Relaxed point defects in BeSnAsP (Cc)

Each is one defect in a periodic cell, named by the atoms that it adds and removes. Nearby atoms may have rearranged, and its site needn't be the most stable one. Unless it was free, the lattice is the bulk crystal's, which may come from another functional.

Sn in place of one As atom (As11Be12P12Sn13, charge +1), loosely relaxed in r2SCAN:
48
Lattice="-3.8721 -7.7935 5.5333 3.8721 -7.7935 -5.5333 7.8281 -3.8967 5.5293" pbc="T T T"
Be 1.945 -8.725 -2.763
Sn 1.993 -4.901 -2.777
Sn 5.969 -8.821 -2.683
P 4.21 -12.467 -1.438
As 3.725 -9.017 -1.361
Be 3.933 -10.844 -0.024
Sn 0.048 -10.684 -0.005
Sn 7.853 -10.712 0.012
Sn 4.01 -6.839 0.021
Sn 0.132 -2.885 0.036
Sn 1.715 -14.356 1.251
P 2.198 -11.002 1.328
P 6.168 -14.808 1.368
P 9.942 -10.917 1.399
As 5.667 -10.517 1.387
P 6.116 -7.014 1.4
As 1.802 -6.627 1.359
P 2.243 -3.114 1.398
Be 5.839 -16.48 2.703
Sn 5.978 -12.704 2.744
Be 2.015 -4.816 2.74
Sn 2.075 -8.819 2.763
Be -1.917 -8.687 2.777
Be 5.872 -8.71 2.757
Sn -1.798 -4.903 2.769
Sn 5.978 -4.899 2.772
Be 1.975 -12.255 3.044
As 7.618 -16.712 4.055
As -0.112 -8.988 4.137
P 4.177 -8.606 4.14
As 3.782 -5.093 4.143
P 4.201 -16.407 4.188
As 3.777 -12.898 4.155
P 0.206 -12.497 4.18
P 8.066 -12.477 4.154
As 7.656 -8.956 4.162
Be 7.544 -18.49 5.386
Be 3.93 -14.716 5.54
Be 7.836 -10.787 5.516
Be 3.973 -6.905 5.517
Sn 0.252 -6.765 5.485
Be 0.037 -10.776 5.552
Sn 4.052 -10.681 5.56
As 5.703 -14.394 6.931
P 6.159 -10.914 6.932
As 1.832 -10.52 6.901
As 5.747 -6.622 6.911
P 4.226 -12.446 9.721

Sn in place of one As atom (As11Be12P12Sn13, charge +2, atomic moments summing to 0.6 μB), loosely relaxed in r2SCAN:
48
Lattice="-3.8721 -7.7935 5.5333 3.8721 -7.7935 -5.5333 7.8281 -3.8967 5.5293" pbc="T T T"
Sn 1.984 -4.888 -2.772
Sn 5.914 -8.893 -2.659
P 4.208 -12.462 -1.449
As 3.696 -9.013 -1.351
Be 3.943 -10.849 -0.015
Sn 0.051 -10.67 -0.002
Sn 7.86 -10.718 -0.008
Sn 4.001 -6.823 0.017
Sn 0.096 -2.911 0.012
Sn 1.753 -14.293 1.319
P 2.199 -10.978 1.326
As 1.789 -6.618 1.346
P 6.154 -14.818 1.368
P 9.964 -10.918 1.413
As 5.679 -10.519 1.381
P 6.11 -7.018 1.382
P 2.223 -3.121 1.367
Be 5.834 -16.498 2.705
Sn 5.976 -12.708 2.742
Be 5.864 -8.708 2.746
Sn -1.796 -4.91 2.75
Be 2.011 -4.808 2.734
Be 9.756 -12.634 2.76
Sn 2.07 -8.797 2.769
Sn 5.962 -4.909 2.754
Be 1.954 -12.225 3.049
As 7.668 -16.737 4.11
As 3.767 -12.903 4.13
P 8.059 -12.48 4.144
As -0.131 -8.997 4.116
As 7.64 -8.976 4.143
P 4.173 -8.601 4.129
As 3.781 -5.097 4.134
P 4.189 -16.394 4.164
P 0.194 -12.474 4.183
Be 7.482 -18.57 5.339
Sn 0.256 -6.77 5.438
Be 3.917 -14.712 5.523
Be 7.824 -10.793 5.505
Sn 4.041 -10.676 5.543
Be 3.957 -6.908 5.508
Be 0.034 -10.756 5.553
As 5.692 -14.399 6.91
P 6.145 -10.921 6.916
As 1.835 -10.522 6.901
As 5.726 -6.627 6.906
Be 5.898 -12.591 8.283
P 4.215 -12.476 9.704

Sn in place of one As atom (As23Be24P24Sn25, charge -1), relaxed in r2SCAN:
96
Lattice="-11.7282 0 -5.5279 -0.0559 7.7935 -11.064 -0.0559 -7.7935 -11.064" pbc="T T T"
Sn -9.775 -1.005 -24.905
P -7.683 -0.788 -23.487
Be -7.942 0.899 -22.119
Sn -11.731 1.001 -22.145
Sn -3.972 1.015 -22.113
P -1.863 0.776 -20.759
As -10.015 -2.706 -20.734
P -9.64 0.778 -20.738
As -6.165 1.208 -20.735
Sn -5.869 -0.991 -19.366
Sn -9.762 2.901 -19.365
Sn -9.741 -4.897 -19.345
Be -9.858 -0.898 -19.345
Be -2.048 -0.896 -19.346
Be -5.959 3.005 -19.348
P -7.615 -4.661 -17.994
As -8.06 -1.185 -17.966
As -0.251 -1.212 -17.968
P -11.56 -0.767 -17.963
P -3.766 -0.756 -17.981
As -4.155 2.71 -17.984
P -7.661 3.136 -17.972
Be -7.886 -3.001 -16.586
Be -0.102 -2.986 -16.57
Sn -11.688 -2.893 -16.59
Sn -3.904 -2.873 -16.607
Be -3.993 0.913 -16.582
Sn -7.802 1.02 -16.597
Be -7.898 4.811 -16.585
Sn -11.674 4.922 -16.585
Sn -3.905 4.908 -16.607
Sn -10.112 -6.471 -15.212
P -9.588 -3.101 -15.188
P -1.814 -3.113 -15.213
As -6.094 -2.703 -15.205
P -5.699 0.78 -15.207
As -9.992 1.227 -15.207
As -2.191 1.198 -15.21
P -9.585 4.646 -15.194
P -1.822 4.676 -15.207
As -6.096 5.099 -15.211
Sn -9.723 -0.972 -13.852
Sn -5.844 -4.915 -13.839
Be -2.056 -4.774 -13.838
Sn -1.93 -0.998 -13.833
Be -5.93 -0.896 -13.813
Sn -5.833 2.902 -13.831
Be -9.824 3.002 -13.809
Be -2.031 3.001 -13.817
Be -5.925 6.904 -13.812
Be -9.842 -4.651 -13.7
As -0.262 -5.053 -12.496
As -8.033 -5.067 -12.428
P -3.747 -4.67 -12.441
P -11.564 -4.619 -12.382
As -4.125 -1.184 -12.444
P -7.631 -0.766 -12.433
As -8.022 2.717 -12.434
As -0.229 2.728 -12.445
P -11.527 3.136 -12.43
P -3.731 3.133 -12.439
As -4.129 6.616 -12.443
Be -0.206 -6.887 -11.162
Be -3.955 -2.992 -11.056
Be -0.059 0.921 -11.056
Sn -11.65 1.016 -11.057
Sn -3.862 1.014 -11.066
Be -3.953 4.818 -11.056
Sn -7.752 4.913 -11.052
Sn -7.744 -2.885 -11.05
Be -7.848 0.912 -11.049
P -5.641 -3.114 -9.669
As -9.956 -2.69 -9.673
As -2.157 -2.7 -9.678
P -9.549 0.783 -9.67
P -1.76 0.782 -9.675
As -6.05 1.199 -9.674
P -5.643 4.684 -9.675
As -2.154 5.099 -9.682
Sn -1.896 -4.899 -8.302
Sn -5.794 -1.004 -8.297
Be -9.782 -0.891 -8.276
Be -1.988 -0.896 -8.283
Sn -1.894 2.904 -8.299
Be -5.875 3.017 -8.298
As -7.97 -1.174 -6.916
As -0.183 -1.175 -6.913
P -11.517 -0.77 -6.929
P -3.692 -0.763 -6.909
As -4.088 2.713 -6.911
Be -0.059 -2.96 -5.486
Be -3.901 0.911 -5.515
Sn -7.714 1.021 -5.522
P -5.592 0.77 -4.155
As -2.115 1.197 -4.145
Sn -1.883 -1.01 -2.773

Sn in place of one As atom (As23Be24P24Sn25, atomic moments summing to 0.6 μB), relaxed in r2SCAN:
96
Lattice="-11.7282 0 -5.5279 -0.0559 7.7935 -11.064 -0.0559 -7.7935 -11.064" pbc="T T T"
Sn -9.786 -1.067 -24.903
P -7.688 -0.801 -23.499
Be -7.944 0.883 -22.13
Sn -11.726 0.993 -22.141
Sn -3.971 1.013 -22.125
As -10.011 -2.709 -20.736
P -9.632 0.772 -20.743
P -1.863 0.776 -20.734
As -6.158 1.198 -20.742
Sn -9.719 -4.901 -19.36
Sn -5.863 -1.004 -19.369
Sn -9.758 2.892 -19.365
Be -5.962 3 -19.354
Be -9.852 -0.902 -19.348
Be -2.048 -0.914 -19.339
P -7.602 -4.656 -18
As -8.054 -1.187 -17.974
As -0.254 -1.222 -17.962
P -11.557 -0.759 -17.975
P -3.763 -0.763 -17.979
As -4.163 2.712 -17.978
P -7.658 3.128 -17.976
Be -7.872 -2.997 -16.593
Be -0.097 -2.998 -16.567
Sn -11.698 -2.864 -16.587
Sn -3.893 -2.883 -16.606
Be -3.992 0.908 -16.586
Sn -7.794 1.013 -16.6
Be -7.886 4.799 -16.586
Sn -11.678 4.9 -16.58
Sn -3.9 4.912 -16.6
Sn -10.054 -6.474 -15.185
P -9.586 -3.069 -15.203
P -1.802 -3.117 -15.204
As -6.086 -2.701 -15.21
P -5.693 0.777 -15.21
As -9.99 1.219 -15.218
As -2.19 1.198 -15.218
P -9.579 4.618 -15.207
P -1.811 4.681 -15.195
As -6.09 5.089 -15.208
Sn -5.835 -4.914 -13.855
Be -2.049 -4.781 -13.828
Sn -9.728 -0.955 -13.837
Sn -1.93 -0.995 -13.837
Be -5.923 -0.897 -13.818
Sn -5.826 2.892 -13.83
Be -9.819 2.983 -13.81
Be -2.028 2.997 -13.819
Be -5.925 6.893 -13.817
Be -9.879 -4.554 -13.686
As -8.045 -5.097 -12.464
As -0.224 -5.043 -12.474
As -0.227 2.72 -12.453
P -3.743 -4.669 -12.442
P -11.582 -4.621 -12.381
As -4.122 -1.182 -12.449
P -7.626 -0.771 -12.442
As -8.018 2.703 -12.439
P -11.521 3.131 -12.433
P -3.725 3.127 -12.443
As -4.122 6.61 -12.44
Be -0.293 -6.874 -11.181
Be -3.963 -2.989 -11.064
Sn -7.764 -2.888 -11.067
Be -0.059 0.919 -11.059
Sn -11.643 1.015 -11.062
Sn -3.857 1.012 -11.069
Be -3.947 4.806 -11.059
Sn -7.75 4.894 -11.055
Be -7.844 0.903 -11.048
P -5.656 -3.13 -9.689
As -9.96 -2.699 -9.672
As -2.168 -2.693 -9.682
P -9.546 0.775 -9.672
P -1.756 0.779 -9.68
As -6.046 1.195 -9.68
P -5.637 4.677 -9.684
As -2.153 5.089 -9.68
Sn -1.915 -4.883 -8.3
Sn -5.79 -1.012 -8.314
Be -9.772 -0.891 -8.275
Be -1.989 -0.892 -8.285
Sn -1.887 2.894 -8.3
Be -5.864 3.01 -8.302
As -7.963 -1.19 -6.924
As -0.19 -1.177 -6.912
P -11.491 -0.771 -6.901
P -3.693 -0.77 -6.916
As -4.077 2.709 -6.913
Sn -7.673 1.013 -5.559
Be -0.061 -2.952 -5.48
Be -3.895 0.904 -5.519
P -5.582 0.761 -4.154
As -2.104 1.203 -4.143
Sn -1.879 -0.997 -2.766
